Relaxed structures: Fm-3m CaF2(111) on I4/mcm AgAuF4(112)

4 cells of CaF2(111) on 1 of AgAuF4(112), with [1-21] along [11-1]; the film is strained by +3.6% and +0.9% in the plane and −2.1% along its normal. The learned potential PET-MAD placed the film on the substrate, for up to three pairs of terminations. DFT then relaxed up to 6 Å on each side of the interface, with the rest of the substrate held and the rest of the film rigid, and the same atoms of each slab alone.

The interface (14 Ag, 14 Au, 24 Ca and 104 F atoms), relaxed in r2SCAN+rVV10:
156
Lattice="6.7072 0 0 0 7.9525 0 0 0 53.76" pbc="T T F"
F 4.978 5.96 6.544
F 5.982 0.62 7.769
F 5.985 3.348 7.766
F 2.747 5.969 8.102
Au 4.798 1.988 8.449
Au 4.679 5.963 8.416
Ag 1.364 4.028 8.543
Ag 1.357 7.897 8.547
F 6.601 5.957 8.772
F 3.572 0.632 9.132
F 3.578 3.35 9.129
F 0.774 1.988 9.82
F 4.39 5.967 10.375
F 1.537 4.582 10.941
F 1.538 7.344 10.937
F 5.234 1.992 11.408
Au 0.454 1.986 11.746
Ag 3.804 3.983 11.675
Au 0.426 5.964 11.747
Ag 3.807 7.946 11.674
F 2.383 1.984 12.04
F 6.042 4.574 12.563
F 6.042 7.355 12.563
F 3.096 5.964 13.005
F 0.16 1.988 13.683
F 3.921 0.598 14.125
F 3.921 3.379 14.125
F 0.868 5.964 14.646
Ag 6.16 0 14.945
Au 2.807 1.988 14.945
Ag 6.16 3.976 14.945
Au 2.807 5.964 14.945
F 4.745 5.964 15.245
F 1.692 0.598 15.765
F 1.692 3.379 15.765
F 5.454 1.988 16.207
F 2.517 5.964 16.885
F 6.278 4.574 17.327
F 6.278 7.355 17.327
F 3.225 1.988 17.848
Ag 1.81 0 18.147
Au 5.164 1.988 18.147
Ag 1.81 3.976 18.147
Au 5.164 5.964 18.147
F 0.395 1.988 18.447
F 4.05 4.574 18.968
F 4.05 7.355 18.968
F 1.104 5.964 19.409
F 4.874 1.988 20.087
F 1.928 0.598 20.529
F 1.928 3.379 20.529
F 5.583 5.964 21.05
Ag 4.168 0 21.349
Au 0.814 1.988 21.349
Ag 4.168 3.976 21.349
Au 0.814 5.964 21.349
F 2.753 5.964 21.649
F 6.407 0.598 22.17
F 6.407 3.379 22.17
F 3.461 1.988 22.612
F 0.524 5.964 23.29
F 4.276 4.587 23.777
F 4.277 7.335 23.777
F 1.308 1.986 24.299
Ag 6.58 0.021 24.579
Au 3.244 1.985 24.555
Ag 6.58 3.95 24.578
Au 3.184 5.962 24.624
F 5.175 1.984 24.819
F 2.095 4.585 25.477
F 2.095 7.339 25.477
F 5.975 5.96 25.787
F 3.037 1.982 26.489
F 6.58 3.337 27.045
F 6.583 0.627 27.051
F 3.774 5.963 27.42
Au 5.698 5.959 27.711
Ag 2.214 0.055 27.896
Ag 2.209 3.903 27.892
Au 5.542 1.982 27.972
F 0.918 5.955 28.124
F 4.456 0.614 28.863
F 4.45 3.351 28.856
F 1.789 1.979 29.059
F 5.446 5.956 29.605
F 0.068 0.005 30.541
F 0.058 3.942 30.525
F 3.144 5.959 30.539
Ca 0.996 5.944 31.015
Ca 0.986 1.977 31.139
Ca 4.535 4.129 31.126
Ca 4.541 7.779 31.129
F 5.307 1.978 31.721
F 2.433 0.31 31.814
F 2.417 3.667 31.809
F 5.577 5.949 32.011
F 1.232 5.956 33.282
F 1.01 1.981 33.435
F 4.535 3.979 33.465
F 4.54 7.927 33.467
Ca 2.274 0.003 34.131
Ca 2.272 3.956 34.132
Ca 5.558 1.978 34.157
Ca 5.639 5.955 34.238
F 3.339 1.979 34.893
F 0.057 4.004 34.915
F 3.366 5.955 34.912
F 0.059 7.906 34.916
F 5.643 1.979 36.483
F 2.289 3.967 36.483
F 5.643 5.955 36.483
F 2.289 7.943 36.483
Ca 3.403 1.979 37.227
Ca 0.05 3.967 37.227
Ca 3.403 5.955 37.227
Ca 0.05 7.943 37.227
F 1.164 1.977 37.971
F 4.518 3.965 37.971
F 1.164 5.953 37.971
F 4.518 7.942 37.971
F 3.407 1.979 39.549
F 0.054 3.967 39.549
F 3.407 5.955 39.549
F 0.054 7.943 39.549
Ca 1.168 1.979 40.293
Ca 4.521 3.967 40.293
Ca 1.168 5.955 40.293
Ca 4.521 7.943 40.293
F 5.636 1.977 41.037
F 2.282 3.965 41.037
F 5.636 5.953 41.037
F 2.282 7.942 41.037
F 1.188 1.976 42.616
F 4.542 3.964 42.616
F 1.188 5.952 42.616
F 4.542 7.94 42.616
Ca 5.66 1.977 43.364
Ca 2.307 3.965 43.364
Ca 5.66 5.953 43.364
Ca 2.307 7.941 43.364
F 3.421 1.975 44.114
F 0.067 3.963 44.114
F 3.421 5.951 44.114
F 0.067 7.939 44.114
F 5.684 1.975 45.661
F 2.331 3.963 45.661
F 5.684 5.951 45.661
F 2.331 7.939 45.661
Ca 3.446 1.973 46.419
Ca 0.092 3.961 46.419
Ca 3.446 5.949 46.419
Ca 0.092 7.937 46.419
F 1.217 1.974 47.188
F 4.571 3.963 47.188
F 1.217 5.951 47.188
F 4.571 7.939 47.188

The strained slab of Fm-3m CaF2(111) alone (24 Ca and 48 F atoms), relaxed in r2SCAN+rVV10:
72
Lattice="6.7072 0 0 0 7.9525 0 0 0 30.24" pbc="T T F"
F 3.355 1.976 6.692
F 0.002 3.964 6.692
F 3.355 5.953 6.692
F 0.002 7.941 6.692
Ca 1.127 1.977 7.462
Ca 4.481 3.965 7.462
Ca 1.127 5.953 7.462
Ca 4.481 7.941 7.462
F 5.595 1.976 8.216
F 2.242 3.965 8.216
F 5.595 5.953 8.216
F 2.242 7.941 8.216
F 1.151 1.977 9.768
F 4.505 3.966 9.768
F 1.151 5.954 9.768
F 4.505 7.942 9.768
Ca 5.621 1.979 10.517
Ca 2.268 3.967 10.517
Ca 5.621 5.955 10.517
Ca 2.268 7.943 10.517
F 3.384 1.978 11.264
F 0.031 3.966 11.264
F 3.384 5.954 11.264
F 0.031 7.942 11.264
F 5.643 1.98 12.843
F 2.289 3.968 12.843
F 5.643 5.956 12.843
F 2.289 7.944 12.843
Ca 3.403 1.98 13.587
Ca 0.05 3.968 13.587
Ca 3.403 5.956 13.587
Ca 0.05 7.944 13.587
F 1.164 1.978 14.331
F 4.518 3.966 14.331
F 1.164 5.954 14.331
F 4.518 7.942 14.331
F 3.407 1.98 15.908
F 0.054 3.968 15.908
F 3.407 5.956 15.908
F 0.054 7.944 15.908
Ca 1.168 1.98 16.653
Ca 4.521 3.968 16.653
Ca 1.168 5.956 16.653
Ca 4.521 7.944 16.653
F 5.636 1.978 17.397
F 2.282 3.966 17.397
F 5.636 5.954 17.397
F 2.282 7.942 17.397
F 1.188 1.977 18.975
F 4.542 3.965 18.975
F 1.188 5.953 18.975
F 4.542 7.941 18.975
Ca 5.66 1.978 19.723
Ca 2.307 3.966 19.723
Ca 5.66 5.954 19.723
Ca 2.307 7.942 19.723
F 3.421 1.976 20.474
F 0.067 3.964 20.474
F 3.421 5.952 20.474
F 0.067 7.94 20.474
F 5.684 1.975 22.021
F 2.331 3.964 22.021
F 5.684 5.952 22.021
F 2.331 7.94 22.021
Ca 3.446 1.973 22.779
Ca 0.092 3.962 22.779
Ca 3.446 5.95 22.779
Ca 0.092 7.938 22.779
F 1.217 1.975 23.548
F 4.571 3.963 23.548
F 1.217 5.951 23.548
F 4.571 7.94 23.548
